Relaxed structures: Fm-3m LiI(110) on Cc Cu2SnS3(010)

3 cells of LiI(110) on 2 of Cu2SnS3(010), with [1-1-2] along [101]; the film is strained by +4.8% and +4.3% in the plane and −2.2% along its normal. The learned potential PET-MAD placed the film on the substrate, for up to three pairs of terminations. DFT then relaxed up to 6 Å on each side of the interface, with the rest of the substrate held and the rest of the film rigid, and the same atoms of each slab alone.

The interface (32 Cu, 27 I, 27 Li, 48 S and 16 Sn atoms), relaxed in r2SCAN+rVV10:
150
Lattice="-4.3878 6.2501 0 -8.8374 -6.2501 0 0 0 53.76" pbc="T T F"
S -10.974 -0.594 6.802
S -4.362 -0.594 6.802
S -8.677 -3.862 6.858
S -6.452 2.388 6.858
Cu -8.486 -5.966 7.534
Sn -10.728 -2.849 7.479
Sn -4.116 -2.849 7.479
Cu -6.261 0.284 7.534
Cu -7.728 -3.109 8.804
S -7.777 -0.799 8.773
S -1.165 -0.799 8.773
Cu -9.973 -0.039 8.797
Cu -3.36 -0.039 8.797
Cu -5.503 3.141 8.804
S -9.98 2.287 9.002
S -3.368 2.287 9.002
S -8.857 -3.797 10.726
Sn -13.149 -0.056 10.683
Sn -6.536 -0.056 10.683
S -6.633 2.453 10.726
Cu -11.063 -3.06 10.78
Cu -4.45 -3.06 10.78
S -10.859 -0.774 10.79
S -4.247 -0.774 10.79
Cu -9.942 0.071 12.686
Cu -3.33 0.071 12.686
S -9.742 2.352 12.724
S -3.13 2.352 12.724
Sn -7.642 -3.162 12.82
S -7.745 -0.661 12.785
S -1.133 -0.66 12.785
Sn -5.417 3.088 12.82
S -11.055 -0.787 14.488
S -4.442 -0.787 14.488
Cu -8.784 -6.192 14.632
Cu -10.978 -3.067 14.603
Cu -4.365 -3.067 14.603
Cu -6.559 0.058 14.632
S -8.861 -3.912 14.747
S -6.636 2.338 14.747
S -5.551 -3.786 16.45
Sn -9.836 -0.037 16.415
Sn -3.223 -0.037 16.415
S -3.326 2.465 16.45
Cu -7.748 -3.054 16.549
S -7.548 -0.773 16.511
Cu -5.523 3.196 16.549
S -5.324 5.477 16.511
Cu -8.861 -6.179 18.419
Cu -6.636 0.071 18.419
S -8.661 -3.898 18.457
S -11.052 -0.66 18.518
S -4.439 -0.661 18.518
S -6.436 2.352 18.457
Sn -10.948 -3.162 18.553
Sn -8.724 3.088 18.553
S -7.748 -0.787 20.221
S -1.136 -0.787 20.221
Cu -7.671 -3.067 20.336
Cu -5.447 3.183 20.336
Cu -9.865 0.058 20.365
Cu -3.253 0.058 20.365
S -5.554 -3.912 20.48
S -3.33 2.338 20.48
Sn -13.142 -0.037 22.147
Sn -6.53 -0.037 22.147
S -8.858 -3.785 22.183
S -10.855 -0.773 22.244
S -4.242 -0.773 22.244
S -6.633 2.465 22.183
Cu -11.054 -3.054 22.282
Cu -4.442 -3.054 22.282
Cu -3.322 0.103 24.138
S -7.759 -0.683 24.23
S -1.145 -0.656 24.223
Cu -9.936 0.082 24.161
S -9.726 2.36 24.21
S -3.118 2.376 24.209
Sn -7.634 -3.18 24.278
Sn -5.413 3.088 24.27
S -11.06 -0.778 25.971
S -4.404 -0.75 25.965
Cu -8.763 -6.162 26.068
Cu -4.399 -3.024 26.138
Cu -6.552 -0.033 26.098
S -6.693 2.262 26.137
S -8.909 -3.901 26.199
Cu -11.053 -3.057 26.164
Cu -7.4 -2.824 27.44
Cu -5.113 3.208 27.378
Sn -9.709 0.184 27.71
S -5.364 5.365 27.832
Sn -3.229 0.029 27.92
S -7.532 -0.709 28.018
S -5.466 -3.689 28.084
S -3.174 2.48 28.139
Li -4.39 4.497 29.864
Li -10.655 -3.48 30.188
I -10.555 -0.681 30.347
I -4.869 -0.424 30.29
Li -5.372 -3.171 30.477
I -1.082 0.377 31.133
I -7.527 -3.004 32.439
I -7.76 2.565 32.415
I -3.586 3.093 32.627
Li -3.368 0.272 32.668
Li -7.821 -0.194 32.884
Li -12.352 0.451 33.004
Li -5.414 -3.147 34.417
I -10.099 -0.185 34.638
I -5.545 -0.16 34.644
Li -5.74 3.018 34.556
Li -10.278 -3.189 34.765
I -1.3 -0.11 34.874
I -7.929 -3.258 36.761
Li -12.327 -0.132 36.761
Li -7.919 -0.132 36.761
Li -3.511 -0.132 36.761
I -7.909 2.993 36.761
I -3.5 2.993 36.761
Li -10.133 -3.258 38.825
Li -5.725 -3.258 38.825
I -10.123 -0.132 38.825
I -5.715 -0.133 38.825
I -1.306 -0.132 38.825
Li -5.704 2.993 38.825
I -7.929 -3.258 40.889
Li -12.327 -0.132 40.889
Li -7.919 -0.132 40.889
Li -3.511 -0.132 40.889
I -7.909 2.993 40.889
I -3.5 2.993 40.889
Li -10.135 -3.241 42.831
Li -5.727 -3.241 42.831
Li -5.706 3.009 42.831
I -10.127 -0.133 42.917
I -5.719 -0.133 42.917
I -1.31 -0.133 42.917
I -7.925 -3.259 44.955
I -7.905 2.992 44.955
I -3.496 2.992 44.955
Li -12.315 -0.117 45.237
Li -7.907 -0.117 45.237
Li -3.498 -0.117 45.237
Li -10.13 -3.237 46.626
Li -5.721 -3.237 46.626
Li -5.701 3.013 46.626
I -10.113 -0.135 47.054
I -5.704 -0.135 47.054
I -1.296 -0.135 47.054

The strained slab of Fm-3m LiI(110) alone (27 I and 27 Li atoms), relaxed in r2SCAN+rVV10:
54
Lattice="-4.3878 6.2501 0 -8.8374 -6.2501 0 0 0 30.24" pbc="T T F"
I -10.136 -0.172 6.877
I -1.321 -0.184 6.88
I -5.733 -0.046 6.902
Li -10.144 -2.844 7.404
Li -5.743 -2.706 7.44
Li -5.716 3.353 7.402
Li -12.335 -0.091 8.691
Li -7.968 -0.049 8.721
Li -3.505 -0.049 8.705
I -7.932 -3.302 8.992
I -3.502 2.95 9.016
I -7.937 2.979 9.005
I -10.12 -0.148 11.039
I -5.726 -0.14 11.039
I -1.298 -0.149 11.043
Li -10.135 -3.171 11.138
Li -5.725 -3.174 11.137
Li -5.701 3.079 11.143
I -7.929 -3.261 13.07
Li -12.327 -0.136 13.07
Li -7.919 -0.136 13.07
Li -3.51 -0.136 13.07
I -7.908 2.989 13.07
I -3.5 2.989 13.07
Li -10.133 -3.261 15.134
Li -5.725 -3.261 15.134
I -10.123 -0.136 15.134
I -5.715 -0.136 15.134
I -1.306 -0.136 15.134
Li -5.704 2.989 15.134
I -7.929 -3.261 17.198
Li -12.327 -0.136 17.198
Li -7.919 -0.136 17.198
Li -3.51 -0.136 17.198
I -7.908 2.989 17.198
I -3.5 2.989 17.198
Li -10.135 -3.245 19.14
Li -5.727 -3.245 19.14
Li -5.706 3.005 19.14
I -10.127 -0.137 19.226
I -5.719 -0.137 19.226
I -1.31 -0.137 19.226
I -7.925 -3.262 21.264
I -7.905 2.988 21.264
I -3.496 2.988 21.264
Li -12.315 -0.121 21.547
Li -7.906 -0.121 21.547
Li -3.498 -0.121 21.547
Li -10.129 -3.241 22.935
Li -5.721 -3.241 22.935
Li -5.7 3.009 22.935
I -10.113 -0.139 23.363
I -5.704 -0.139 23.363
I -1.296 -0.139 23.363

The interface (32 Cu, 27 I, 27 Li, 48 S and 16 Sn atoms), relaxed in r2SCAN+rVV10:
150
Lattice="-4.3878 6.2501 0 -8.8374 -6.2501 0 0 0 56" pbc="T T F"
S -7.597 -0.4 7.322
S -0.985 -0.4 7.322
Cu -9.453 -0.398 8.308
Cu -2.84 -0.398 8.308
Sn -8.854 -6.187 9.402
Sn -6.629 0.063 9.402
S -8.769 -3.705 9.555
S -6.544 2.545 9.555
S -10.976 -0.795 9.721
S -4.363 -0.795 9.721
Cu -10.746 -2.948 10.21
Cu -8.521 3.302 10.21
S -7.689 -0.648 11.618
S -1.076 -0.648 11.618
Cu -9.883 -0.013 11.575
Cu -3.27 -0.013 11.575
Sn -7.655 -3.153 11.681
S -9.787 2.267 11.662
S -3.174 2.267 11.662
Sn -5.431 3.097 11.681
S -11.055 -0.787 13.363
S -4.442 -0.787 13.363
Cu -8.784 -6.192 13.507
Cu -10.978 -3.067 13.477
Cu -4.365 -3.067 13.477
Cu -6.559 0.058 13.507
S -8.861 -3.912 13.621
S -6.636 2.338 13.621
S -5.551 -3.786 15.324
Sn -9.836 -0.037 15.289
Sn -3.223 -0.037 15.289
S -3.326 2.465 15.324
Cu -7.748 -3.054 15.423
S -7.548 -0.773 15.385
Cu -5.523 3.196 15.423
S -5.324 5.477 15.385
Cu -8.861 -6.179 17.294
S -8.661 -3.898 17.331
Cu -6.636 0.071 17.294
S -6.436 2.352 17.331
Sn -10.948 -3.162 17.428
S -11.052 -0.66 17.393
S -4.439 -0.661 17.393
Sn -8.724 3.088 17.428
S -7.748 -0.787 19.096
S -1.136 -0.787 19.096
Cu -7.671 -3.067 19.21
Cu -9.865 0.058 19.239
Cu -3.253 0.058 19.239
Cu -5.447 3.183 19.21
S -5.554 -3.912 19.354
S -3.33 2.338 19.354
Sn -13.142 -0.037 21.022
Sn -6.53 -0.037 21.022
S -8.858 -3.785 21.057
S -10.855 -0.773 21.118
S -4.242 -0.773 21.118
S -6.633 2.465 21.057
Cu -11.054 -3.054 21.156
Cu -4.442 -3.054 21.156
Cu -9.942 0.071 23.026
Cu -3.33 0.071 23.026
S -7.745 -0.661 23.125
S -1.133 -0.66 23.125
S -9.742 2.352 23.064
S -3.13 2.352 23.064
Sn -7.642 -3.162 23.161
Sn -5.417 3.088 23.161
S -11.055 -0.787 24.828
S -4.442 -0.787 24.828
Cu -10.978 -3.067 24.943
Cu -4.365 -3.067 24.943
Cu -8.784 -6.192 24.972
Cu -6.559 0.058 24.972
S -8.863 -3.909 25.091
S -6.651 2.329 25.085
S -3.367 2.424 26.716
S -5.521 -3.781 26.774
Sn -3.26 -0.075 26.782
Sn -9.86 -0.028 26.774
S -5.375 5.381 26.802
Cu -7.691 -3.076 26.885
S -7.565 -0.786 26.866
Cu -5.554 3.084 26.954
Cu -8.601 -6.044 28.269
Cu -6.343 0.356 28.313
S -8.698 -3.901 28.772
Sn -10.987 -3.136 28.764
Sn -4.418 -3.119 28.93
S -11.042 -0.677 28.86
S -4.423 -0.639 28.886
S -6.455 2.467 28.969
Cu -5.04 3.429 30.375
Cu -7.552 -3.135 30.52
S -10.026 2.055 30.627
S -3.232 2.107 30.604
Li -10.05 -4.169 31.994
I -8.865 -1.554 32.026
I -4.856 5.433 31.998
I -4.735 -0.883 32.486
Li -4.598 1.82 32.706
Li -9.114 2.658 32.703
Li -6.99 -1.387 34.17
Li -11.468 -1.062 34.223
Li -2.49 -1.115 34.207
I -6.875 2.18 34.264
I -6.822 -4.365 34.362
I -2.503 2.197 34.464
I -9.044 -1.098 36.324
I -4.7 5.247 36.333
Li -9.048 -4.213 36.398
Li -9.133 1.968 36.397
I -4.7 -1.074 36.461
Li -4.715 1.872 36.471
I -6.916 -4.198 38.453
Li -11.315 -1.073 38.453
Li -6.906 -1.073 38.453
Li -2.498 -1.073 38.453
I -6.896 2.052 38.453
I -2.487 2.052 38.453
Li -9.121 -4.198 40.517
I -9.11 -1.073 40.517
I -4.702 -1.073 40.517
Li -9.1 2.052 40.517
Li -4.692 2.052 40.517
I -4.681 5.177 40.517
I -6.916 -4.198 42.581
Li -11.315 -1.073 42.581
Li -6.906 -1.073 42.581
Li -2.498 -1.073 42.581
I -6.896 2.052 42.581
I -2.487 2.052 42.581
Li -9.123 -4.182 44.524
Li -9.102 2.068 44.524
Li -4.693 2.068 44.524
I -9.114 -1.074 44.609
I -4.706 -1.074 44.609
I -4.686 5.176 44.609
I -6.913 -4.199 46.648
I -6.892 2.051 46.648
I -2.484 2.051 46.648
Li -11.302 -1.058 46.93
Li -6.894 -1.058 46.93
Li -2.485 -1.058 46.93
Li -9.117 -4.178 48.318
Li -9.096 2.072 48.318
Li -4.688 2.072 48.318
I -9.1 -1.075 48.746
I -4.692 -1.075 48.746
I -4.671 5.175 48.746
